Relaxed structures from a DFT study of the aqueous equilibrium [Zn(H2O)6]²⁺ + NO2⁻ ⇌ [Zn(NO2)(H2O)4]⁺ + 2 H2O; ligand, in any protonation state: nitrite

They can include metastable forms and fragments. Learned potentials proposed many of the starting structures.

A dissolved species (8 H, 1 N, 6 O and 1 Zn atoms, charge +1, singlet), relaxed in B3LYP-D4 in a continuum of water:
16
pbc="F F F"
Zn 0.1 -0.088 0.035
O 0.763 -2.044 0.839
N 1.985 -1.815 0.691
O 2.22 -0.689 0.194
O -1.972 -0.266 0.141
O -0.03 -0.893 -1.926
O 0.07 0.793 1.975
O 0.373 1.842 -0.712
H -2.349 -1.055 -0.282
H -2.361 -0.229 1.031
H -0.513 -0.346 -2.568
H 0.83 -1.077 -2.338
H -0.075 0.155 2.693
H 0.896 1.25 2.205
H 0.243 1.931 -1.671
H -0.18 2.532 -0.308

A dissolved species (10 H, 1 N, 7 O and 1 Zn atoms, charge +1, singlet), relaxed in B3LYP-D4 in a continuum of water:
19
pbc="F F F"
Zn -0.09 -0.012 -0.073
O 0.359 -2.258 1.901
N 0.311 -1.02 1.838
O 0.502 -0.359 2.873
O -0.447 0.924 -1.926
O -0.246 -1.998 -0.833
O 2.009 0.035 -0.513
O 0.042 1.764 1.105
O -2.191 -0.054 0.304
H 2.43 0.894 -0.345
H -2.606 0.82 0.39
H -0.008 -2.547 -0.057
H 0.247 1.54 -2.214
H 0.757 2.372 0.855
H -1.278 1.424 -1.976
H 2.243 -0.191 -1.428
H 0.285 1.416 1.99
H 0.396 -2.225 -1.525
H -2.714 -0.524 -0.366

A dissolved species (6 H, 1 N, 5 O and 1 Zn atoms, charge +1, singlet), relaxed in B3LYP-D4 in a continuum of water:
13
pbc="F F F"
Zn 0.027 -0.106 0.284
O -1.271 0.343 2.077
N -0.774 -0.604 2.709
O 0.105 -1.229 2.054
O -1.518 -0.45 -0.988
O 1.55 -1.053 -0.702
O 0.806 1.76 0.13
H -2.313 0.094 -0.853
H 1.308 1.953 -0.68
H 1.512 -2.024 -0.712
H 0.182 2.498 0.244
H -1.315 -0.398 -1.938
H 1.701 -0.783 -1.624

A dissolved species (8 H, 1 N, 6 O and 1 Zn atoms, charge +1, singlet), relaxed in B3LYP-D4 in a continuum of water:
16
pbc="F F F"
Zn -0.003 -0.14 0.216
O -0.322 -1.889 1.564
N 0.593 -1.566 2.353
O 1.184 -0.509 2.02
O -1.381 1.01 1.36
O 0.827 1.628 -0.52
O -1.521 -0.564 -1.149
O 1.395 -1.264 -0.934
H 1.429 -1.037 -1.878
H -1.43 -0.127 -2.012
H 1.222 1.587 -1.407
H -0.969 1.573 2.036
H -1.951 1.603 0.843
H 0.242 2.404 -0.523
H 2.313 -1.199 -0.62
H -1.628 -1.509 -1.348

A dissolved species with 12 outer waters (32 H, 1 N, 18 O and 1 Zn atoms, charge +1, singlet), relaxed in B3LYP-D4 in a continuum of water:
52
pbc="F F F"
Zn -1.013 -0.824 0.085
O -1.236 -2.951 1.073
N -0.293 -2.743 1.856
O 0.214 -1.595 1.726
O -2.281 -0.065 1.606
O -0.373 1.083 -0.323
O -2.599 -1.138 -1.225
O 0.392 -1.712 -1.238
H 0.379 -1.274 -2.121
H -2.454 -0.723 -2.117
H 0.444 1.142 -0.881
H -1.808 0.66 2.096
H -3.074 0.347 1.197
H -1.082 1.607 -0.784
H 1.315 -1.562 -0.917
H -2.736 -2.112 -1.357
O -2.841 -3.827 -1.23
H -2.254 -3.955 -0.464
H -2.401 -4.29 -1.959
O 1.98 1.274 -1.698
H 2.45 0.518 -1.275
H 2.266 2.082 -1.204
O -2.424 2.309 -1.595
H -2.387 1.711 -2.375
H -3.169 1.949 -1.067
O 2.925 -0.995 -0.454
H 2.96 -0.822 0.523
H 3.721 -1.501 -0.674
O 2.64 -0.42 2.173
H 3.26 -0.736 2.874
H 1.821 -0.956 2.253
O 1.751 2.139 2.273
H 2.173 2.581 3.026
H 2.123 1.217 2.272
O -4.266 0.768 -0.11
H -5.232 0.707 -0.061
H -3.959 -0.034 -0.588
O 2.607 3.373 -0.058
H 2.285 2.977 0.789
H 2.034 4.139 -0.21
O -0.946 1.903 2.891
H -0.984 1.832 3.857
H 0.016 1.976 2.676
O 0.539 -0.147 -3.531
H 1.045 -0.4 -4.318
H 1.089 0.511 -3.046
O -2.127 0.264 -3.47
H -2.57 0.107 -4.317
H -1.157 0.147 -3.631
O 4.441 -1.221 4.085
H 4.713 -2.147 3.982
H 4.084 -1.172 4.987

A dissolved species with 12 outer waters (34 H, 1 N, 19 O and 1 Zn atoms, charge +1, singlet), relaxed in B3LYP-D4 in a continuum of water:
55
pbc="F F F"
Zn -0.465 -1.175 0.486
O -0.025 -3.931 1.809
N -0.095 -2.724 2.089
O 0.136 -2.378 3.264
O -0.596 0.382 -0.943
O -0.672 -2.858 -0.767
O 1.664 -1.133 0.277
O -0.413 0.115 2.222
O -2.566 -1.265 0.701
H 2.01 -0.209 0.411
H -2.942 -0.467 1.129
H -0.308 -3.627 -0.295
H 0.275 0.69 -1.301
H 0.097 0.962 2.187
H -1.028 1.199 -0.567
H 1.962 -1.373 -0.633
H -0.048 -0.452 2.931
H -0.306 -2.855 -1.695
H -3.059 -1.399 -0.151
O 2.429 -1.364 -2.362
H 3.34 -1.56 -2.628
H 2.332 -0.383 -2.407
O -1.802 -0.611 -3.186
H -1.971 0.078 -3.846
H -1.388 -0.153 -2.412
O 1.813 1.243 -1.945
H 2.295 1.433 -1.106
H 1.859 2.048 -2.483
O -2.992 1.077 2.105
H -2.117 0.789 2.451
H -3.546 1.267 2.877
O 0.153 -2.6 -3.297
H -0.495 -1.876 -3.447
H 1.006 -2.147 -3.104
O 4.577 0.336 2.344
H 4.563 0.71 3.238
H 4.16 -0.557 2.43
O 0.582 2.598 1.777
H -0.201 2.768 1.195
H 0.567 3.276 2.469
O -1.635 2.562 0.213
H -2.07 3.279 -0.308
H -2.299 2.216 0.851
O 2.709 1.341 0.612
H 2.038 1.87 1.101
H 3.421 1.102 1.256
O 3.319 -2.124 2.277
H 2.745 -2.316 3.034
H 2.696 -1.879 1.554
O -2.825 4.564 -1.238
H -2.926 4.346 -2.179
H -2.311 5.387 -1.234
O -3.813 -1.705 -1.666
H -3.188 -1.296 -2.313
H -4.647 -1.223 -1.778
